Relaxed structures: P4/nmm ZrSiSe(001) on P63/mmc TaS2(0001)

11 cells of ZrSiSe(001) on 16 of TaS2(0001), with [310] along [7-5-20]; the film is strained by +5.0% and +1.6% in the plane and −3.4% along its normal. The learned potential PET-MAD placed the film on the substrate, for up to three pairs of terminations. DFT then relaxed up to 6 Å on each side of the interface, with the rest of the substrate held and the rest of the film rigid, and the same atoms of each slab alone.

The interface (64 S, 44 Se, 44 Si, 32 Ta and 44 Zr atoms), relaxed in r2SCAN+rVV10:
228
Lattice="-3.322 11.5076 0 -13.2878 0 0 0 0 40.32" pbc="T T F"
S -13.293 1.924 6.78
S -9.971 1.924 6.78
S -6.649 1.924 6.78
S -3.327 1.924 6.78
S -11.632 4.801 6.78
S -8.31 4.801 6.78
S -4.988 4.801 6.78
S -1.666 4.801 6.78
S -13.293 7.677 6.78
S -9.971 7.677 6.78
S -6.649 7.677 6.78
S -3.327 7.677 6.78
S -14.954 10.554 6.78
S -11.632 10.554 6.78
S -8.31 10.554 6.78
S -4.988 10.554 6.78
Ta -9.969 0.008 8.34
Ta -6.647 0.008 8.34
Ta -3.325 0.008 8.34
Ta -0.003 0.008 8.34
Ta -11.63 2.885 8.34
Ta -8.308 2.885 8.34
Ta -4.986 2.885 8.34
Ta -1.664 2.885 8.34
Ta -13.291 5.761 8.34
Ta -9.969 5.761 8.34
Ta -6.647 5.761 8.34
Ta -3.325 5.761 8.34
Ta -14.952 8.638 8.34
Ta -11.63 8.638 8.34
Ta -8.308 8.638 8.34
Ta -4.986 8.638 8.34
S -13.289 1.929 9.885
S -9.967 1.929 9.885
S -6.645 1.929 9.885
S -3.323 1.929 9.885
S -11.628 4.806 9.885
S -8.306 4.806 9.885
S -4.984 4.806 9.885
S -1.662 4.806 9.885
S -13.289 7.683 9.885
S -9.967 7.683 9.885
S -6.645 7.683 9.885
S -3.323 7.683 9.885
S -14.95 10.559 9.885
S -11.628 10.559 9.885
S -8.306 10.559 9.885
S -4.984 10.559 9.885
S -8.348 0.963 12.789
S -4.973 0.967 12.76
S -1.642 0.978 12.843
S -10.01 3.839 12.808
S -6.645 3.848 12.754
S -3.304 3.845 12.82
S -11.665 6.722 12.831
S -8.322 6.725 12.759
S -4.965 6.717 12.797
S -9.998 9.598 12.771
S -6.628 9.593 12.774
S -11.639 0.983 12.87
S -13.287 3.867 12.873
S -14.938 6.745 12.872
S -13.315 9.606 12.854
S -3.305 9.617 12.862
Ta -6.645 0.03 14.298
Ta -8.298 2.904 14.308
Ta -5.007 2.876 14.313
Ta -9.962 5.772 14.331
Ta -6.666 5.764 14.304
Ta -4.981 8.63 14.349
Ta -8.317 8.654 14.297
Ta -6.656 11.501 14.328
Ta -13.279 0.026 14.426
Ta -9.98 0.007 14.397
Ta -11.644 2.89 14.42
Ta -1.644 2.897 14.402
Ta -13.299 5.773 14.434
Ta -3.307 5.763 14.376
Ta -11.632 8.641 14.364
Ta -14.95 8.656 14.437
S -8.278 1.001 15.871
S -4.99 0.964 15.874
S -1.714 0.956 15.928
S -3.369 3.823 15.898
S -9.928 3.869 15.892
S -6.644 3.859 15.872
S -11.587 6.736 15.929
S -5.016 6.697 15.882
S -8.3 6.75 15.867
S -9.951 9.634 15.865
S -6.663 9.58 15.876
S -11.611 0.976 15.997
S -13.293 3.853 16.004
S -14.976 6.726 15.992
S -13.255 9.607 15.97
S -3.367 9.596 15.963
Se -8.668 0.245 19.083
Se -0.509 1.32 19.076
Se -5.65 2.37 19.063
Se -10.788 3.397 19.084
Se -2.626 4.471 19.084
Se -7.76 5.484 19.063
Se -12.903 6.543 19.076
Se -4.745 7.622 19.082
Se -9.872 8.61 19.074
Se -15.01 9.684 19.071
Se -6.861 10.759 19.072
Zr -11.236 0.788 20.091
Zr -3.083 1.844 20.101
Zr -8.213 2.883 20.102
Zr -13.349 3.933 20.091
Zr -5.197 4.979 20.099
Zr -10.329 6.017 20.101
Zr -2.175 7.077 20.094
Zr -7.31 8.117 20.098
Zr -12.445 9.154 20.096
Zr -4.289 10.216 20.099
Zr -9.421 11.255 20.099
Si -2.024 0.273 22.22
Si -4.592 0.795 22.23
Si -7.158 1.315 22.22
Si -9.727 1.834 22.23
Si -12.292 2.361 22.219
Si -1.57 2.888 22.23
Si -4.139 3.411 22.22
Si -6.705 3.931 22.23
Si -9.272 4.452 22.221
Si -11.842 4.974 22.23
Si -14.406 5.502 22.219
Si -3.685 6.028 22.23
Si -6.253 6.548 22.219
Si -8.819 7.067 22.23
Si -11.386 7.59 22.22
Si -13.955 8.115 22.23
Si -3.232 8.642 22.22
Si -5.8 9.166 22.23
Si -8.366 9.685 22.219
Si -10.934 10.203 22.23
Si -13.501 10.729 22.219
Si -16.067 11.255 22.23
Zr -8.668 0.27 24.364
Zr -0.514 1.316 24.364
Zr -5.648 2.362 24.364
Zr -10.782 3.408 24.364
Zr -2.628 4.455 24.364
Zr -7.762 5.501 24.364
Zr -12.896 6.547 24.364
Zr -4.742 7.593 24.364
Zr -9.876 8.639 24.364
Zr -15.01 9.685 24.364
Zr -6.856 10.731 24.364
Se -11.235 0.792 25.331
Se -3.081 1.838 25.331
Se -8.215 2.884 25.331
Se -13.349 3.93 25.331
Se -5.195 4.976 25.331
Se -10.329 6.022 25.331
Se -2.175 7.069 25.331
Se -7.309 8.115 25.331
Se -12.443 9.161 25.331
Se -4.289 10.207 25.331
Se -9.423 11.253 25.331
Se -8.67 0.268 27.374
Se -0.516 1.314 27.374
Se -5.65 2.36 27.374
Se -10.784 3.406 27.374
Se -2.63 4.452 27.374
Se -7.764 5.499 27.374
Se -12.898 6.545 27.374
Se -4.744 7.591 27.374
Se -9.878 8.637 27.374
Se -15.012 9.683 27.374
Se -6.858 10.729 27.374
Zr -11.236 0.791 28.339
Zr -3.082 1.837 28.339
Zr -8.216 2.883 28.339
Zr -13.35 3.929 28.339
Zr -5.196 4.975 28.339
Zr -10.33 6.021 28.339
Zr -2.176 7.068 28.339
Zr -7.31 8.114 28.339
Zr -12.444 9.16 28.339
Zr -4.29 10.206 28.339
Zr -9.424 11.252 28.339
Si -2.028 0.268 30.466
Si -4.595 0.791 30.475
Si -7.162 1.314 30.466
Si -9.729 1.837 30.475
Si -12.296 2.36 30.466
Si -1.575 2.884 30.475
Si -4.142 3.406 30.466
Si -6.709 3.93 30.475
Si -9.276 4.452 30.466
Si -11.843 4.976 30.475
Si -14.41 5.498 30.466
Si -3.689 6.022 30.475
Si -6.256 6.544 30.466
Si -8.823 7.068 30.475
Si -11.39 7.59 30.466
Si -13.957 8.114 30.475
Si -3.236 8.637 30.466
Si -5.803 9.16 30.475
Si -8.37 9.683 30.466
Si -10.937 10.207 30.475
Si -13.504 10.729 30.466
Si -16.071 11.253 30.475
Zr -8.672 0.269 32.597
Zr -0.518 1.315 32.597
Zr -5.652 2.361 32.597
Zr -10.786 3.408 32.597
Zr -2.632 4.454 32.597
Zr -7.766 5.5 32.597
Zr -12.9 6.546 32.597
Zr -4.746 7.592 32.597
Zr -9.88 8.638 32.597
Zr -15.014 9.684 32.597
Zr -6.86 10.731 32.597
Se -11.239 0.793 33.656
Se -3.085 1.839 33.656
Se -8.219 2.885 33.656
Se -13.353 3.931 33.656
Se -5.199 4.977 33.656
Se -10.333 6.024 33.656
Se -2.179 7.07 33.656
Se -7.313 8.116 33.656
Se -12.447 9.162 33.656
Se -4.293 10.208 33.656
Se -9.427 11.254 33.656

The strained slab of P4/nmm ZrSiSe(001) alone (44 Se, 44 Si and 44 Zr atoms), relaxed in r2SCAN+rVV10:
132
Lattice="-3.322 11.5076 0 -13.2878 0 0 0 0 28" pbc="T T F"
Se -8.671 0.267 6.688
Se -0.517 1.313 6.688
Se -5.651 2.359 6.688
Se -10.785 3.405 6.689
Se -2.631 4.451 6.688
Se -7.765 5.497 6.688
Se -12.898 6.543 6.689
Se -4.745 7.59 6.688
Se -9.878 8.636 6.689
Se -15.013 9.682 6.689
Se -6.859 10.728 6.688
Zr -11.237 0.79 7.757
Zr -3.083 1.836 7.757
Zr -8.217 2.882 7.757
Zr -13.352 3.928 7.757
Zr -5.197 4.974 7.757
Zr -10.331 6.021 7.757
Zr -2.178 7.066 7.757
Zr -7.312 8.113 7.757
Zr -12.445 9.159 7.757
Zr -4.292 10.205 7.757
Zr -9.425 11.251 7.757
Si -2.026 0.267 9.869
Si -4.593 0.788 9.881
Si -7.16 1.313 9.869
Si -9.727 1.835 9.881
Si -12.294 2.359 9.869
Si -1.573 2.881 9.882
Si -4.14 3.405 9.869
Si -6.707 3.927 9.881
Si -9.274 4.451 9.869
Si -11.841 4.973 9.882
Si -14.408 5.498 9.869
Si -3.687 6.019 9.881
Si -6.254 6.543 9.869
Si -8.821 7.066 9.882
Si -11.388 7.59 9.869
Si -13.955 8.112 9.881
Si -3.234 8.635 9.869
Si -5.801 9.158 9.882
Si -8.368 9.682 9.869
Si -10.935 10.204 9.881
Si -13.502 10.728 9.869
Si -16.069 11.25 9.881
Zr -8.669 0.266 12.015
Zr -0.515 1.312 12.015
Zr -5.649 2.358 12.015
Zr -10.783 3.404 12.015
Zr -2.63 4.45 12.015
Zr -7.763 5.496 12.015
Zr -12.897 6.542 12.015
Zr -4.743 7.589 12.015
Zr -9.877 8.635 12.015
Zr -15.011 9.681 12.015
Zr -6.857 10.727 12.015
Se -11.236 0.787 12.982
Se -3.083 1.833 12.982
Se -8.216 2.88 12.982
Se -13.35 3.926 12.982
Se -5.197 4.972 12.982
Se -10.33 6.018 12.982
Se -2.176 7.064 12.982
Se -7.31 8.11 12.982
Se -12.444 9.156 12.982
Se -4.29 10.203 12.982
Se -9.424 11.249 12.982
Se -8.671 0.264 15.025
Se -0.517 1.31 15.025
Se -5.651 2.356 15.025
Se -10.785 3.402 15.025
Se -2.631 4.448 15.025
Se -7.765 5.494 15.025
Se -12.899 6.54 15.025
Se -4.745 7.587 15.025
Se -9.879 8.633 15.025
Se -15.013 9.679 15.025
Se -6.859 10.725 15.025
Zr -11.237 0.786 15.99
Zr -3.084 1.832 15.99
Zr -8.217 2.879 15.99
Zr -13.351 3.925 15.99
Zr -5.197 4.971 15.99
Zr -10.331 6.017 15.99
Zr -2.178 7.063 15.99
Zr -7.311 8.109 15.99
Zr -12.445 9.155 15.99
Zr -4.291 10.202 15.99
Zr -9.425 11.248 15.99
Si -2.029 0.263 18.117
Si -4.596 0.787 18.126
Si -7.163 1.309 18.117
Si -9.73 1.833 18.126
Si -12.297 2.355 18.117
Si -1.576 2.879 18.126
Si -4.143 3.402 18.117
Si -6.71 3.925 18.126
Si -9.277 4.448 18.117
Si -11.844 4.971 18.126
Si -14.411 5.494 18.117
Si -3.69 6.018 18.126
Si -6.257 6.54 18.117
Si -8.824 7.064 18.126
Si -11.391 7.586 18.117
Si -13.958 8.11 18.126
Si -3.237 8.632 18.117
Si -5.804 9.156 18.126
Si -8.371 9.678 18.117
Si -10.938 10.202 18.126
Si -13.505 10.725 18.117
Si -16.072 11.248 18.126
Zr -8.673 0.265 20.248
Zr -0.519 1.311 20.248
Zr -5.653 2.357 20.248
Zr -10.787 3.403 20.248
Zr -2.633 4.449 20.248
Zr -7.767 5.495 20.248
Zr -12.901 6.542 20.248
Zr -4.747 7.588 20.248
Zr -9.881 8.634 20.248
Zr -15.015 9.68 20.248
Zr -6.861 10.726 20.248
Se -11.24 0.788 21.307
Se -3.086 1.835 21.307
Se -8.22 2.881 21.307
Se -13.354 3.927 21.307
Se -5.2 4.973 21.307
Se -10.334 6.019 21.307
Se -2.18 7.065 21.307
Se -7.314 8.111 21.307
Se -12.448 9.158 21.307
Se -4.294 10.204 21.307
Se -9.428 11.25 21.307
